Relaxed crystal structures

PtO2 (Pnnm), relaxed in r2SCAN:
{"group": "Pnnm", "cell": {"a": 4.593, "b": 14.558, "c": 3.122}, "sites": [["Pt", "2a", 0, 0, 0], ["Pt", "4g", 0.1914, 0.1744, 0.5], ["O", "4g", 0.0612, 0.2511, 0], ["O", "4g", 0.3244, 0.0949, 0], ["O", "4g", 0.8692, 0.0792, 0.5]]}

PtO2 (Pnma), relaxed in r2SCAN:
{"group": "Pbnm", "cell": {"a": 4.612, "b": 19.608, "c": 3.122}, "sites": [["Pt", "4c", 0.0991, 0.0648, 0.75], ["Pt", "4c", 0.2924, 0.194, 0.25], ["O", "4c", 0.1622, 0.251, 0.75], ["O", "4c", 0.4239, 0.1349, 0.75], ["O", "4c", 0.9704, 0.1238, 0.25], ["O", "4c", 0.224, 0.0055, 0.25]]}

PtO2 (C2/m), relaxed in r2SCAN:
{"group": "C2/m", "cell": {"a": 34.206, "b": 3.122, "c": 4.603, "beta": 93.14}, "sites": [["Pt", "2a", 0, 0, 0], ["Pt", "4i", 0.5743, 0, 0.2223], ["Pt", "4i", 0.1386, 0, 0.7484], ["Pt", "4i", 0.7128, 0, 0.5845], ["O", "4i", 0.1069, 0, 0.1054], ["O", "4i", 0.0403, 0, 0.3409], ["O", "4i", 0.5338, 0, 0.8837], ["O", "4i", 0.6059, 0, 0.6051], ["O", "4i", 0.6726, 0, 0.8938], ["O", "4i", 0.179, 0, 0.4423], ["O", "4i", 0.2469, 0, 0.7232]]}
